Relaxed structures: Pm-3m MgAu(110) on P63/mmc WSe2(0001)

6 cells of MgAu(110) on 10 of WSe2(0001), with [1-11] along [1-100]; the film is strained by +3.5% and +1.4% in the plane and −1.8% along its normal. The learned potential PET-MAD placed the film on the substrate, for up to three pairs of terminations. DFT then relaxed up to 6 Å on each side of the interface, with the rest of the substrate held and the rest of the film rigid, and the same atoms of each slab alone.

The strained slab of Pm-3m MgAu(110) alone (30 Au and 30 Mg atoms), relaxed in r2SCAN+rVV10:
60
Lattice="0 5.7146 0 -16.4966 0 0 0 0 22.4" pbc="T T F"
Mg -14.964 0.582 6.661
Mg -6.658 0.659 6.662
Mg -9.469 2.475 6.661
Mg -1.164 2.554 6.663
Mg -3.964 4.397 6.662
Mg -12.155 4.471 6.663
Au -3.887 1.538 6.827
Au -12.256 1.619 6.825
Au -14.878 3.437 6.825
Au -6.752 3.519 6.823
Au -9.363 5.327 6.824
Au -1.238 5.412 6.826
Mg -10.81 0.618 8.946
Au -2.564 3.477 8.95
Au -13.559 5.385 8.949
Mg -2.56 0.621 8.999
Au -16.308 1.572 8.953
Au -8.063 1.573 8.951
Mg -13.56 2.529 9.006
Mg -5.314 2.53 8.953
Au -10.808 3.476 8.951
Mg -16.309 4.428 8.955
Mg -8.058 4.43 9.008
Au -5.308 5.387 8.952
Mg -14.933 0.622 11.205
Mg -6.684 0.622 11.205
Au -12.183 1.575 11.205
Au -3.935 1.575 11.205
Mg -9.434 2.527 11.205
Mg -1.185 2.527 11.205
Au -14.933 3.479 11.205
Au -6.684 3.479 11.205
Mg -12.183 4.432 11.205
Mg -3.935 4.432 11.205
Au -9.434 5.384 11.205
Au -1.185 5.384 11.205
Mg -10.81 0.62 13.452
Mg -2.562 0.62 13.452
Au -16.314 1.572 13.453
Au -8.065 1.572 13.453
Mg -13.56 2.525 13.452
Mg -5.311 2.525 13.452
Au -10.815 3.477 13.453
Au -2.567 3.477 13.453
Mg -16.309 4.43 13.452
Mg -8.061 4.43 13.452
Au -13.564 5.382 13.453
Au -5.316 5.382 13.453
Au -12.187 1.567 15.601
Au -3.939 1.567 15.601
Au -14.937 3.471 15.601
Au -6.688 3.471 15.601
Au -9.438 5.376 15.601
Au -1.19 5.376 15.601
Mg -14.937 0.618 15.738
Mg -6.689 0.618 15.738
Mg -9.438 2.523 15.738
Mg -1.19 2.523 15.738
Mg -12.188 4.428 15.738
Mg -3.94 4.428 15.738
